Relaxed structures from a DFT study of these cases:
- an O vacancy with added NH near the interface of amorphous HfO2 on amorphous InGa3Zn2O8
- an O vacancy near the interface of amorphous HfO2 on amorphous InGa3Zn2O8

They can include metastable forms and reference structures, such as a clean host or a free molecule. Learned potentials proposed many of the starting structures, and made any amorphous part.

A periodic cell (Ga30HHf40In10NO159Zn20, charge +2), relaxed in r2SCAN:
261
Lattice="11 0 0 0 11 0 0 0 25.96" pbc="T T T"
Ga 0.915 4.909 0.188
O 0.64 1.423 0.461
Ga 1.872 9.379 0.558
O 4.439 10.944 0.644
O 4.594 5.745 0.749
O 0.624 8.051 0.829
O 3.502 8.457 0.908
Zn 4.881 1.853 0.958
In 9.72 2.428 1.034
O 10.333 5.857 0.968
O 7.742 9.956 1.349
O 1.903 5.592 1.656
O 7.281 5.849 1.725
Zn 7.334 0.834 1.773
Zn 7.181 7.955 1.781
In 9.824 9.84 1.869
O 1.054 10.383 1.925
Zn 5.799 4.557 2.041
O 3.243 1.955 2.092
O 6.301 2.607 2.133
Ga 4.603 9.767 2.097
Ga 1.448 1.328 2.178
Zn 2.744 3.839 2.326
Ga 0.555 6.811 2.307
O 9.143 7.787 2.346
In 3.537 6.796 2.423
O 9.382 0.889 2.499
O 8.986 3.686 2.524
O 0.877 3.149 2.574
Ga 9.004 5.557 2.552
O 5.361 8.089 2.792
O 5.837 0.054 3.036
O 4.223 4.73 3.28
O 1.739 7.873 3.251
O 3.388 10.153 3.434
Zn 7.634 2.89 3.606
O 10.694 5.772 3.587
Zn 4.098 1.001 3.667
Ga 1.522 9.719 3.701
O 10.344 9.654 4.027
O 1.206 0.753 4.067
Ga 0.402 4.131 4.083
O 8.277 6.003 4.306
In 10.118 0.81 4.544
In 9.134 7.919 4.505
Ga 6.793 10.622 4.527
O 3.725 6.878 4.638
Ga 5.582 7.82 4.646
O 7.187 8.857 4.708
O 8.073 0.912 5.027
O 10.379 2.946 5.088
O 6.747 3.518 5.127
O 1.901 4.631 5.133
Ga 3.735 5.002 5.074
O 3.701 1.967 5.217
Ga 7.364 5.147 5.621
O 1.71 9.43 5.567
O 5.985 6.353 5.666
Ga 2.822 8.023 5.763
O 5.885 0.206 6.027
In 1.958 1.181 6.03
Zn 5.197 2.735 6.098
O 4.608 8.658 6.234
O 9.831 7.821 6.463
O 10.805 0.29 6.616
Zn 0.074 9.282 6.621
O 4.297 4.404 6.741
Ga 7.49 1.053 6.838
Ga 10.498 3.225 6.91
Zn 1.645 5.122 7.039
Ga 4.709 10.307 7.085
O 2.094 7.148 7.188
O 1.194 2.599 7.349
O 10.732 4.997 7.286
O 8.094 5.179 7.348
Zn 5.729 7.217 7.327
O 3.036 10.996 7.439
O 6.346 2.266 7.622
Ga 9.537 6.388 7.566
O 9.118 2.229 7.675
O 8.254 10.684 7.898
Ga 9.906 0.509 8.294
O 7.229 7.663 8.402
O 0.332 9.709 8.649
Ga 4.314 4.456 8.658
O 4.592 6.545 8.736
O 5.619 10.315 8.681
In 7.705 3.55 8.752
O 2.462 4.966 8.842
Ga 2.866 7.127 8.848
Ga 2.11 10.36 8.911
Ga 7.318 9.397 8.975
Zn 5.466 1.371 9.249
Zn 1.875 2.561 9.153
O 3.917 2.704 9.338
O 10.056 6.952 9.303
O 3.212 9.004 9.52
O 6.011 4.559 9.587
O 1.978 0.764 10.05
Ga 10.499 8.668 9.968
O 9.902 0.844 10.144
O 7.166 1.933 10.117
In 6.242 6.612 10.156
O 0.523 3.427 10.299
O 1.815 6.921 10.322
O 8.795 9.341 10.305
O 8.661 4.199 10.61
Ga 1.474 5.013 10.559
Ga 4.634 9.79 10.595
Ga 9.343 5.91 10.708
O 6.216 8.814 10.668
O 4.869 0.541 10.954
Ga 8.297 0.896 11.127
Zn 0.528 0.376 11.202
O 7.968 6.874 11.355
O 0.649 9.24 11.437
In 3.703 2.167 11.502
Zn 6.907 3.353 11.614
O 2.779 4.178 11.623
O 10.907 5.639 11.638
Ga 2.231 8.098 11.673
O 4.92 6.52 11.811
Ga 7.746 8.786 11.832
In 10.227 3.136 11.985
O 3.741 9.085 12.188
O 7.677 10.672 12.362
Ga 4.136 5.031 12.456
O 8.245 2.168 12.56
O 5.217 3.486 12.551
O 0.17 1.349 12.765
O 2.024 6.77 12.96
O 3.007 1.018 13.087
Zn 5.398 7.772 13.174
Zn 0.26 9.433 13.449
O 7.181 8.279 13.496
Hf 0.057 6.056 13.624
O 10.169 7.911 13.593
Zn 3.435 10.203 13.791
N 10.634 3.953 13.985
H 8.254 6.222 13.951
O 1.024 3.534 14.136
Hf 7.296 0.706 14.162
O 9.049 5.753 14.246
Hf 1.501 1.562 14.301
O 4.026 5.344 14.308
O 1.951 8.856 14.43
Zn 8.693 8.45 14.696
O 5.688 1.888 14.839
Hf 2.936 7.067 14.797
O 6.993 4.431 14.868
O 0.227 10.726 14.902
O 4.699 8.047 14.953
Hf 5.154 3.803 15.087
O 5.779 10.511 15.129
O 8.525 10.461 15.145
O 8.507 2.04 15.227
O 1.206 6.031 15.296
Hf 8.853 4.042 15.423
O 3.234 2.664 15.61
O 2.804 10.97 15.571
Hf 9.819 0.775 16.122
O 0.59 1.788 16.142
Hf 4.527 0.843 16.249
O 7.818 7.753 16.309
Hf 6.055 8.879 16.395
Hf 1.281 9.56 16.351
O 2.491 7.736 16.744
O 10.75 8.001 16.745
O 0.006 4.238 16.948
O 5.388 4.105 17.065
Hf 1.828 3.03 17.182
O 8.402 4.547 17.319
Hf 0.811 6.288 17.252
O 5.365 7.295 17.581
O 4.696 9.865 17.573
O 10.244 10.376 17.556
O 5.935 1.267 17.667
O 9.441 1.885 17.859
Hf 6.764 5.76 17.866
Hf 9.012 8.522 17.867
O 7.368 9.772 17.927
O 3.441 1.897 17.995
O 2.218 4.915 18.07
O 2.076 10.106 18.05
Hf 3.597 8.221 18.483
Hf 10.028 3.746 18.743
O 0.973 1.922 18.757
Hf 5.26 2.925 18.815
O 8.123 6.932 18.818
O 10.695 5.828 18.896
O 1.608 7.56 19.073
Hf 6.519 0.12 19.324
Hf 10.155 0.58 19.267
Hf 2.683 0.566 19.436
O 6.013 4.89 19.429
O 10.089 8.441 19.61
O 6.95 2.205 19.8
O 3.82 6.588 19.76
O 4.681 1.008 20.046
O 8.725 4.567 20.015
Hf 1.791 5.685 20.03
O 3.395 9.534 20.105
O 8.452 10.878 20.142
O 0.642 4.026 20.34
O 0.773 10.857 20.283
O 4.19 3.506 20.449
O 9.8 2.21 20.493
Hf 9.453 6.47 20.464
Hf 0.874 8.825 20.6
O 6.217 9.815 20.954
O 2.386 1.694 21.199
Hf 4.77 5.383 21.196
Hf 7.748 3.294 21.319
O 0.409 6.811 21.336
O 8.133 7.7 21.394
Hf 0.56 2.395 21.53
O 2.683 5.603 21.812
Hf 8.157 9.652 21.846
Hf 4.427 9.089 21.881
Hf 4.266 2.071 22.03
O 6.674 4.923 21.957
O 10.318 9.474 21.992
O 5.354 7.218 22.063
O 2.324 8.475 22.122
O 9.136 5.551 22.361
O 4.26 0.004 22.531
O 6.3 2.182 22.485
O 4.306 4.016 22.919
O 8.762 2.817 23.011
Hf 7.273 6.669 22.951
Hf 1.694 6.819 23.125
O 0.537 3.519 23.164
O 0.448 0.987 23.264
O 7.273 8.719 23.521
O 8.72 10.792 23.51
Hf 10.708 10.203 23.791
Hf 9.689 4.424 23.931
O 0.41 8.261 24.026
O 4.306 8.952 24.032
O 3.228 1.77 24.056
Hf 7.165 2.195 24.401
O 3.169 6.375 24.433
O 0.364 5.834 24.518
O 5.868 5.96 24.488
O 6.121 0.33 24.642
Hf 3.979 10.901 24.565
Hf 1.317 2.203 24.694
O 8.61 6.471 24.657
Hf 4.203 4.49 24.809
O 1.961 10.389 24.998
O 8.109 3.887 25.157
Hf 7.541 9.988 25.176
O 5.49 3.013 25.403
Hf 10.247 7.396 25.429
Hf 4.708 7.481 25.357
O 9.644 9.428 25.535
O 10.742 3.535 25.553
O 2.395 3.844 25.56
Zn 7.282 5.485 25.821
O 8.239 1.224 25.889
O 6.386 8.368 25.954

A periodic cell (Ga30HHf40In10NO159Zn20, charge +1, net moment 1 μB), relaxed in r2SCAN:
261
Lattice="11 0 0 0 11 0 0 0 25.96" pbc="T T T"
Ga 0.853 4.823 0.218
O 0.628 1.325 0.37
Ga 1.815 9.333 0.549
O 4.521 5.716 0.719
O 4.283 10.985 0.665
O 0.565 8.006 0.799
O 3.465 8.445 0.902
Zn 4.763 1.886 0.99
O 10.26 5.81 0.967
In 9.719 2.434 1.089
O 7.665 9.957 1.323
Zn 7.263 0.85 1.713
O 1.835 5.503 1.69
O 7.186 5.864 1.705
Zn 7.083 7.963 1.79
In 9.77 9.83 1.823
O 1.029 10.352 1.922
Ga 1.401 1.297 2.114
O 6.208 2.622 2.146
Zn 5.717 4.576 2.087
Ga 4.503 9.775 2.096
O 3.156 2.033 2.182
Ga 0.509 6.773 2.277
O 9.053 7.797 2.313
O 0.59 3.045 2.367
In 3.466 6.777 2.449
O 9.325 0.862 2.47
Ga 8.898 5.593 2.526
O 8.883 3.711 2.558
Zn 2.651 3.848 2.709
O 5.234 8.084 2.856
O 5.765 0.064 3.002
O 1.706 7.858 3.167
O 4.251 4.936 3.384
O 3.336 10.166 3.473
Zn 7.542 2.856 3.634
O 10.587 5.801 3.568
Zn 4.05 1.013 3.703
Ga 1.492 9.669 3.719
Ga 0.187 4.079 3.878
O 1.167 0.768 4.041
O 10.308 9.657 3.986
O 8.165 6.074 4.269
In 10.082 0.82 4.497
In 9.066 7.964 4.473
Ga 6.749 10.668 4.485
O 1.917 4.293 4.567
Ga 5.447 7.903 4.709
O 7.105 8.901 4.692
O 8.018 1.007 4.934
O 3.476 6.946 4.895
O 10.258 2.985 5.027
O 6.599 3.577 5.103
Ga 3.476 5.095 5.168
O 3.692 1.95 5.285
Ga 7.209 5.214 5.532
O 1.632 9.386 5.597
O 5.888 6.457 5.718
O 5.896 0.261 6.008
In 1.903 1.204 6.001
Ga 2.778 8.096 6.13
Zn 5.059 2.913 6.17
O 9.747 7.928 6.441
O 4.596 8.738 6.361
O 10.808 0.35 6.55
Zn 0.011 9.355 6.677
Ga 7.468 1.149 6.773
Ga 10.489 3.427 6.791
O 4.085 4.553 6.845
Ga 4.76 10.422 7.148
O 1.088 2.652 7.285
O 10.544 5.171 7.309
O 7.926 5.252 7.263
O 3.044 0.038 7.429
Zn 5.695 7.282 7.404
O 9.114 2.35 7.546
O 6.323 2.368 7.585
Ga 9.111 6.667 7.611
O 2.057 7.535 7.732
O 8.32 10.803 7.803
Ga 9.944 0.67 8.219
Zn 0.939 5.98 8.233
O 7.404 7.71 8.259
In 7.735 3.64 8.625
O 0.39 9.882 8.673
O 5.769 10.483 8.675
Ga 4.236 4.721 8.764
Zn 1.887 2.652 8.947
O 4.583 6.696 8.88
Ga 7.444 9.487 8.886
Ga 2.204 10.374 8.933
Zn 5.457 1.598 9.208
O 3.827 2.941 9.188
O 10.201 6.965 9.186
Ga 2.88 7.469 9.466
O 2.405 5.565 9.557
O 6.059 4.652 9.655
O 3.479 9.245 9.669
O 1.948 0.828 9.982
Ga 10.714 8.733 10.009
O 9.952 1.103 10.051
O 7.237 2.051 10.066
O 8.944 9.364 10.13
In 6.303 6.719 10.216
O 8.898 4.197 10.367
O 6.418 8.905 10.534
Ga 9.545 5.923 10.634
O 1.337 7.91 10.62
O 1.246 3.257 10.663
Ga 4.881 10.009 10.745
O 4.815 0.845 10.853
Ga 8.376 1.004 11.065
Zn 0.552 0.404 11.206
O 8.139 6.885 11.196
In 3.236 2.079 11.313
Ga 1.882 4.968 11.317
Zn 6.942 3.536 11.351
O 0.02 5.426 11.594
In 10.414 3.231 11.714
O 3.498 4.117 11.75
Ga 7.968 8.81 11.7
O 4.988 6.829 11.864
O 0.003 9.61 11.903
O 7.832 10.696 12.222
Ga 1.053 8.072 12.53
O 4.647 9.66 12.532
O 7.917 2.142 12.63
Ga 4.665 5.212 12.565
O 10.633 1.306 12.663
O 2.073 6.358 12.824
O 2.424 0.918 12.867
O 6.169 4.224 12.893
H 8.469 2.854 13.122
Zn 5.642 8.159 13.233
O 1.069 3.647 13.322
O 10.51 7.375 13.419
O 7.56 8.264 13.404
Zn 10.068 10.459 13.396
N 9.451 4.083 13.55
Zn 3.321 10.316 13.667
Hf 0.191 5.476 13.819
Hf 7.101 0.669 14.094
O 2.037 8.678 14.067
Hf 1.167 1.837 14.166
O 5.371 1.898 14.416
O 4.272 5.278 14.417
Zn 8.855 7.416 14.572
Hf 3.116 6.973 14.735
O 8.69 10.555 14.764
Hf 5.657 3.885 14.919
O 4.854 7.984 14.99
O 0.359 10.945 15.067
O 10.529 2.355 15.325
O 1.603 5.683 15.316
O 7.968 2.01 15.38
O 5.915 10.6 15.366
O 2.489 2.34 15.602
O 7.185 4.886 15.649
O 10.023 5.769 15.554
O 3.132 10.666 15.577
Hf 9.136 3.882 15.768
Hf 9.598 0.781 16.095
Hf 4.492 1.1 16.133
Hf 1.441 9.556 16.201
O 7.856 7.686 16.255
Hf 6.1 8.843 16.493
O 2.587 7.714 16.606
O 10.89 8.043 16.642
O 4.908 3.286 16.663
O 0.071 4 17.05
Hf 0.655 6.169 17.04
Hf 1.902 3.055 17.367
O 5.397 7.148 17.509
O 10.211 10.365 17.478
O 5.877 1.085 17.624
O 8.569 4.359 17.633
Hf 7.013 5.779 17.617
Hf 9.151 8.502 17.757
O 7.53 9.755 17.805
O 9.363 1.807 17.873
O 2.102 10.064 17.946
O 3.41 1.772 18.005
O 2.236 4.945 18.026
O 4.954 9.608 18.057
Hf 3.633 8.039 18.447
O 0.897 1.762 18.561
Hf 5.283 2.786 18.725
O 8.249 6.894 18.727
Hf 10.053 3.607 18.87
O 6.047 4.662 18.89
O 10.738 5.746 18.873
O 1.622 7.532 19.028
Hf 10.088 0.424 19.228
Hf 6.409 10.908 19.247
Hf 2.67 0.423 19.404
O 10.131 8.453 19.541
O 3.812 6.453 19.735
O 6.92 2.054 19.773
Hf 1.737 5.654 19.944
O 4.635 0.892 20.043
O 3.221 9.412 20.131
O 8.38 10.762 20.108
O 8.821 4.497 20.199
O 0.755 10.804 20.241
O 0.734 3.882 20.266
O 4.299 3.449 20.414
Hf 9.449 6.457 20.442
O 9.818 2.08 20.47
Hf 0.936 8.776 20.561
O 6.147 9.723 20.971
O 2.364 1.658 21.117
Hf 7.641 3.195 21.267
Hf 4.649 5.314 21.251
O 0.376 6.777 21.284
O 8.064 7.665 21.314
Hf 0.535 2.288 21.53
O 6.614 4.891 21.802
O 2.599 5.542 21.778
Hf 8.117 9.604 21.818
Hf 4.361 9.03 21.885
Hf 4.228 1.993 21.984
O 5.279 7.162 22.048
O 10.275 9.446 21.956
O 2.27 8.406 22.179
O 9.102 5.645 22.423
O 6.232 2.127 22.498
O 4.195 10.952 22.523
O 4.229 3.962 22.908
Hf 7.228 6.637 22.913
O 8.688 2.797 22.96
O 0.452 3.476 23.114
Hf 1.603 6.741 23.115
O 0.428 0.921 23.219
O 7.235 8.654 23.5
O 8.671 10.741 23.502
Hf 10.664 10.14 23.763
Hf 9.622 4.385 23.898
O 3.159 1.71 24.026
O 0.296 8.18 23.981
O 4.286 8.918 24.023
Hf 7.104 2.171 24.406
O 5.801 5.921 24.44
O 3.104 6.344 24.404
O 0.297 5.771 24.535
Hf 3.91 10.859 24.563
O 6.063 0.281 24.675
Hf 1.256 2.178 24.654
O 8.504 6.48 24.691
Hf 4.132 4.453 24.809
O 1.911 10.268 24.946
O 8.009 3.895 25.086
Hf 7.487 9.934 25.152
Hf 4.647 7.434 25.343
O 5.412 2.973 25.397
Hf 10.17 7.339 25.42
O 10.66 3.481 25.524
O 2.316 3.812 25.485
O 9.596 9.397 25.533
Zn 7.191 5.471 25.809
O 8.2 1.253 25.89
O 6.312 8.34 25.954

A periodic cell (Ga30HHf40In10NO159Zn20, charge +4, net moment 2 μB), relaxed in r2SCAN:
261
Lattice="11 0 0 0 11 0 0 0 25.96" pbc="T T T"
O 6.368 8.372 0.006
Ga 0.912 4.911 0.223
O 0.611 1.427 0.478
Ga 1.873 9.369 0.553
O 4.443 10.954 0.645
O 4.583 5.742 0.748
O 0.676 7.998 0.792
O 3.508 8.464 0.915
Zn 4.878 1.866 0.952
In 9.665 2.438 1.005
O 10.326 5.842 0.983
O 7.733 9.95 1.362
O 1.908 5.608 1.682
O 7.295 5.865 1.711
Zn 7.311 0.83 1.782
Zn 7.201 7.952 1.78
In 9.828 9.876 1.865
O 1.04 10.374 1.901
O 3.251 1.976 2.081
O 6.293 2.621 2.132
Zn 5.812 4.578 2.052
Ga 4.616 9.769 2.09
Ga 1.45 1.361 2.164
Ga 0.551 6.833 2.317
O 9.206 7.826 2.301
Zn 2.78 3.864 2.351
In 3.532 6.819 2.438
O 9.362 0.906 2.487
O 8.985 3.679 2.525
Ga 9.021 5.539 2.531
O 0.912 3.189 2.578
O 5.377 8.101 2.786
O 5.847 0.061 3.049
O 4.254 4.776 3.302
O 1.726 7.892 3.275
O 3.392 10.16 3.416
Zn 4.112 1.01 3.631
Zn 7.633 2.876 3.599
O 10.695 5.793 3.603
Ga 1.525 9.739 3.675
O 1.211 0.772 4.014
O 10.368 9.687 4.048
Ga 0.46 4.175 4.085
O 8.255 6.064 4.232
In 10.132 0.882 4.503
In 9.165 7.939 4.462
Ga 6.823 10.641 4.529
Ga 5.602 7.859 4.636
O 3.741 6.944 4.651
O 7.218 8.877 4.705
O 8.092 0.954 5.011
O 10.416 3.003 5.078
O 6.767 3.55 5.113
O 1.959 4.69 5.148
Ga 3.8 5.072 5.098
O 3.741 1.902 5.229
Ga 7.373 5.196 5.546
O 1.766 9.533 5.574
O 5.992 6.395 5.666
Ga 2.866 8.105 5.78
In 1.989 1.079 5.976
O 5.965 0.201 6.069
Zn 5.226 2.726 6.051
O 4.657 8.697 6.265
O 9.886 7.845 6.421
O 10.808 0.332 6.542
Zn 0.05 9.358 6.511
O 4.404 4.413 6.734
Ga 7.558 1.07 6.834
Ga 10.594 3.25 6.892
Zn 1.695 5.224 7.02
Ga 4.765 10.338 7.113
O 2.15 7.233 7.219
O 1.262 2.539 7.278
O 10.804 5.019 7.325
O 8.124 5.281 7.254
Zn 5.867 7.282 7.328
O 3.101 0.036 7.493
Ga 9.609 6.417 7.526
O 6.385 2.282 7.598
O 9.188 2.266 7.648
O 8.326 10.739 7.947
Ga 9.997 0.57 8.269
O 7.315 7.74 8.475
In 7.711 3.623 8.577
Ga 4.446 4.489 8.636
O 0.323 9.918 8.636
O 4.731 6.588 8.749
O 5.651 10.333 8.738
O 2.623 5.018 8.778
Ga 2.982 7.13 8.846
Ga 2.162 10.386 8.934
Zn 2.133 2.516 8.959
Ga 7.369 9.483 9.031
O 10.153 7.111 9.246
Zn 5.535 1.372 9.271
O 4.048 2.736 9.361
O 3.231 9.016 9.578
O 6.101 4.565 9.678
Ga 10.504 8.809 9.914
O 0.78 3.469 10.005
O 2.095 0.809 10.095
O 7.253 1.922 10.065
O 8.866 4.451 10.092
O 10.018 1.05 10.164
In 6.356 6.662 10.189
O 1.957 6.854 10.346
O 8.831 9.527 10.395
Ga 1.666 5.005 10.491
Ga 9.45 6.086 10.627
Ga 4.681 9.809 10.626
O 6.284 8.866 10.761
O 4.932 0.555 11.023
Zn 0.627 0.324 11.162
Ga 8.384 0.969 11.179
In 10.191 3.2 11.184
O 0.695 9.172 11.316
Zn 6.818 3.314 11.436
O 8.091 6.975 11.414
In 3.669 2.106 11.536
Ga 2.247 8.134 11.638
O 2.825 4.146 11.671
O 10.867 5.42 11.66
O 5.065 6.452 11.851
Ga 7.813 8.899 11.925
O 8.554 2.554 12.246
O 3.795 9.046 12.213
Ga 4.237 4.975 12.452
O 7.74 10.856 12.498
O 5.263 3.406 12.588
O 0.149 0.358 12.942
O 1.958 6.834 12.958
Zn 5.401 7.821 13.139
O 2.979 0.988 13.159
N 0.572 3.003 13.293
Zn 0.098 9.484 13.445
O 10.124 7.884 13.49
Hf 0.054 6.14 13.575
O 7.168 8.419 13.575
Zn 3.62 10.189 13.846
O 10.936 3.864 13.925
H 7.075 4.982 14.048
Hf 7.104 0.626 14.324
O 3.97 5.306 14.282
Hf 1.37 1.083 14.363
O 1.932 8.899 14.473
O 9.326 5.649 14.614
Zn 8.495 7.463 14.607
Hf 2.901 7.073 14.786
O 6.933 4.506 14.874
O 5.418 10.462 14.938
O 5.634 1.886 15.038
O 4.714 7.925 14.952
O 8.504 2.056 15.086
Hf 4.929 3.743 15.186
O 1.198 5.924 15.246
O 10.995 10.554 15.25
O 3.143 2.716 15.639
O 8.057 10.534 15.59
O 2.577 0.019 15.683
Hf 8.958 4.004 15.665
O 0.378 1.974 15.892
Hf 9.625 0.743 16.221
Hf 6.013 8.9 16.346
Hf 4.388 0.782 16.371
O 7.693 7.623 16.372
Hf 1.195 9.418 16.43
O 2.42 7.626 16.74
O 10.662 7.935 16.78
O 10.781 4.234 16.885
O 5.293 4.117 17.076
Hf 1.708 2.956 17.157
Hf 0.713 6.224 17.218
O 8.166 4.509 17.339
O 4.527 9.866 17.386
O 5.288 7.366 17.587
O 5.845 1.205 17.717
O 10.01 10.341 17.695
O 9.35 1.903 17.889
Hf 6.664 5.814 17.896
Hf 8.887 8.5 17.901
O 3.331 1.834 18.002
O 2.066 4.8 18.027
O 7.177 9.65 18.059
O 1.96 10.018 18.13
Hf 3.529 8.18 18.487
O 0.835 1.885 18.668
Hf 5.218 2.914 18.86
Hf 10.057 3.699 18.885
O 10.654 5.759 18.909
O 8.052 6.89 18.872
O 1.546 7.509 19.067
Hf 10.098 0.556 19.324
Hf 6.481 0.111 19.419
O 5.944 4.876 19.446
Hf 2.649 0.502 19.488
O 10.015 8.383 19.616
O 3.743 6.513 19.71
O 6.901 2.208 19.822
O 8.687 4.524 20.026
Hf 1.743 5.653 20.031
O 4.633 1.007 20.069
O 3.466 9.527 20.066
O 8.401 10.879 20.202
O 0.727 10.842 20.315
O 0.618 3.961 20.355
O 9.766 2.197 20.542
O 4.123 3.489 20.457
Hf 9.397 6.439 20.487
Hf 0.779 8.782 20.602
O 6.187 9.829 21.036
O 2.331 1.68 21.184
Hf 4.719 5.368 21.214
O 0.361 6.774 21.337
Hf 7.698 3.291 21.365
O 8.099 7.681 21.417
Hf 0.512 2.346 21.614
O 2.635 5.591 21.809
Hf 4.392 9.075 21.907
Hf 8.126 9.63 21.898
O 6.624 4.911 21.97
O 5.311 7.206 22.049
O 10.285 9.449 22.002
Hf 4.216 2.068 22.06
O 2.286 8.458 22.072
O 9.084 5.507 22.361
O 4.19 0 22.534
O 6.251 2.175 22.494
O 4.265 4.019 22.924
O 8.724 2.812 23.043
Hf 7.246 6.649 22.97
Hf 1.671 6.809 23.138
O 0.52 3.519 23.19
O 0.426 0.981 23.294
O 8.713 10.774 23.533
O 7.263 8.689 23.556
Hf 10.699 10.182 23.812
Hf 9.664 4.428 23.97
O 0.388 8.247 24.024
O 4.278 8.946 24.039
O 3.207 1.775 24.062
Hf 7.136 2.176 24.415
O 3.157 6.376 24.427
O 0.35 5.826 24.533
O 5.856 5.953 24.492
O 6.103 0.312 24.622
Hf 3.959 10.897 24.573
Hf 1.303 2.21 24.729
O 8.613 6.426 24.658
Hf 4.181 4.494 24.823
O 1.941 10.387 24.995
O 8.116 3.846 25.219
Hf 7.527 9.987 25.201
O 5.475 3.013 25.392
Hf 4.699 7.478 25.372
Hf 10.235 7.388 25.454
O 9.646 9.421 25.55
O 10.74 3.537 25.567
O 2.384 3.844 25.581
Zn 7.264 5.46 25.821
O 8.204 1.191 25.891
